Relaxed structures: Sc5Ir3

One point defect at a time was put into Sc5Ir3: Sc vacancy (8-fold site); O interstitial; H interstitial. The perfect cell has 32 atoms. Its lattice was held, and the atoms relaxed.

Sc5Ir3 (P63/mcm), relaxed in r2SCAN:
{"group": "P6_3/mcm", "cell": {"a": 7.876, "c": 5.68}, "sites": [["Ir", "6g", 0, 0.3895, 0.75], ["Sc", "4d", "1/3", "2/3", 0], ["Sc", "6g", 0, 0.2619, 0.25]]}

Sc5Ir3 (P63/mcm), relaxed in PBEsol:
{"group": "P6_3/mcm", "cell": {"a": 7.818, "c": 5.605}, "sites": [["Ir", "6g", 0, 0.3918, 0.75], ["Sc", "4d", "1/3", "2/3", 0], ["Sc", "6g", 0, 0.2593, 0.25]]}

Sc5Ir3 (P63/mcm), relaxed in r2SCAN+D3(BJ):
{"group": "P6_3/mcm", "cell": {"a": 7.835, "c": 5.635}, "sites": [["Ir", "6g", 0, 0.3901, 0.75], ["Sc", "4d", "1/3", "2/3", 0], ["Sc", "6g", 0, 0.2598, 0.25]]}

A neutral Sc vacancy (8-fold site) in Sc5Ir3 (P63/mcm), 32-atom cell, relaxed in r2SCAN:
{"group": "P312", "cell": {"a": 7.876, "c": 11.361}, "sites": [["Ir", "6l", 0.0052, 0.3943, 0.3717], ["Ir", "6l", 0.3901, 0.0102, 0.876], ["Sc", "1d", "1/3", "2/3", 0.5], ["Sc", "1e", "2/3", "1/3", 0], ["Sc", "1f", "2/3", "1/3", 0.5], ["Sc", "2h", "1/3", "2/3", 0.2253], ["Sc", "2i", "2/3", "1/3", 0.2499], ["Sc", "6l", 0.0011, 0.2626, 0.1195], ["Sc", "6l", 0.2646, 0.0016, 0.6295]]}

A neutral Sc vacancy (8-fold site) in Sc5Ir3 (P63/mcm), 32-atom cell, relaxed in PBEsol:
{"group": "P312", "cell": {"a": 7.818, "c": 11.21}, "sites": [["Ir", "6l", 0.0051, 0.3961, 0.3719], ["Ir", "6l", 0.3928, 0.0083, 0.8786], ["Sc", "1d", "1/3", "2/3", 0.5], ["Sc", "1e", "2/3", "1/3", 0], ["Sc", "1f", "2/3", "1/3", 0.5], ["Sc", "2h", "1/3", "2/3", 0.2239], ["Sc", "2i", "2/3", "1/3", 0.2495], ["Sc", "6l", 0.0006, 0.2591, 0.1209], ["Sc", "6l", 0.2625, 0.0014, 0.6294]]}

A neutral Sc vacancy (8-fold site) in Sc5Ir3 (P63/mcm), 32-atom cell, relaxed in r2SCAN+D3(BJ):
{"group": "P312", "cell": {"a": 7.835, "c": 11.27}, "sites": [["Ir", "6l", 0.0052, 0.3944, 0.3719], ["Ir", "6l", 0.3912, 0.0085, 0.8785], ["Sc", "1d", "1/3", "2/3", 0.5], ["Sc", "1e", "2/3", "1/3", 0], ["Sc", "1f", "2/3", "1/3", 0.5], ["Sc", "2h", "1/3", "2/3", 0.2242], ["Sc", "2i", "2/3", "1/3", 0.2496], ["Sc", "6l", 0.0007, 0.2597, 0.1207], ["Sc", "6l", 0.2628, 0.0015, 0.6293]]}

A neutral O interstitial in Sc5Ir3 (P63/mcm), 32-atom cell, relaxed in r2SCAN:
{"group": "P-31m", "cell": {"a": 7.876, "c": 11.361}, "sites": [["Ir", "6k", 0, 0.3932, 0.1253], ["Ir", "6k", 0, 0.405, 0.6261], ["O", "1b", 0, 0, 0.5], ["Sc", "2c", "1/3", "2/3", 0], ["Sc", "2d", "1/3", "2/3", 0.5], ["Sc", "4h", "1/3", "2/3", 0.2513], ["Sc", "6k", 0, 0.2387, 0.3843], ["Sc", "6k", 0, 0.2592, 0.87]]}

A neutral O interstitial in Sc5Ir3 (P63/mcm), 32-atom cell, relaxed in PBEsol:
{"group": "P-31m", "cell": {"a": 7.818, "c": 11.21}, "sites": [["Ir", "6k", 0, 0.3946, 0.1252], ["Ir", "6k", 0, 0.4061, 0.6258], ["O", "1b", 0, 0, 0.5], ["Sc", "2c", "1/3", "2/3", 0], ["Sc", "2d", "1/3", "2/3", 0.5], ["Sc", "4h", "1/3", "2/3", 0.2511], ["Sc", "6k", 0, 0.2375, 0.3831], ["Sc", "6k", 0, 0.2568, 0.8701]]}

A neutral O interstitial in Sc5Ir3 (P63/mcm), 32-atom cell, relaxed in r2SCAN+D3(BJ):
{"group": "P-31m", "cell": {"a": 7.835, "c": 11.27}, "sites": [["Ir", "6k", 0, 0.3936, 0.1251], ["Ir", "6k", 0, 0.4054, 0.626], ["O", "1b", 0, 0, 0.5], ["Sc", "2c", "1/3", "2/3", 0], ["Sc", "2d", "1/3", "2/3", 0.5], ["Sc", "4h", "1/3", "2/3", 0.2511], ["Sc", "6k", 0, 0.2376, 0.3832], ["Sc", "6k", 0, 0.2567, 0.87]]}

A neutral H interstitial in Sc5Ir3 (P63/mcm), 32-atom cell, relaxed in r2SCAN:
{"group": "P-31m", "cell": {"a": 7.876, "c": 11.361}, "sites": [["H", "1b", 0, 0, 0.5], ["Ir", "6k", 0, 0.3919, 0.1257], ["Ir", "6k", 0, 0.3982, 0.6267], ["Sc", "2c", "1/3", "2/3", 0], ["Sc", "2d", "1/3", "2/3", 0.5], ["Sc", "4h", "1/3", "2/3", 0.2504], ["Sc", "6k", 0, 0.249, 0.3791], ["Sc", "6k", 0, 0.2598, 0.872]]}

A neutral H interstitial in Sc5Ir3 (P63/mcm), 32-atom cell, relaxed in PBEsol:
{"group": "P-31m", "cell": {"a": 7.818, "c": 11.21}, "sites": [["H", "1b", 0, 0, 0.5], ["Ir", "6k", 0, 0.3938, 0.1252], ["Ir", "6k", 0, 0.3995, 0.6263], ["Sc", "2c", "1/3", "2/3", 0], ["Sc", "2d", "1/3", "2/3", 0.5], ["Sc", "4h", "1/3", "2/3", 0.2503], ["Sc", "6k", 0, 0.2472, 0.3782], ["Sc", "6k", 0, 0.2572, 0.872]]}

A neutral H interstitial in Sc5Ir3 (P63/mcm), 32-atom cell, relaxed in r2SCAN+D3(BJ):
{"group": "P-31m", "cell": {"a": 7.835, "c": 11.27}, "sites": [["H", "1b", 0, 0, 0.5], ["Ir", "6k", 0, 0.3927, 0.1253], ["Ir", "6k", 0, 0.3988, 0.6265], ["Sc", "2c", "1/3", "2/3", 0], ["Sc", "2d", "1/3", "2/3", 0.5], ["Sc", "4h", "1/3", "2/3", 0.2503], ["Sc", "6k", 0, 0.2472, 0.3784], ["Sc", "6k", 0, 0.2572, 0.8718]]}
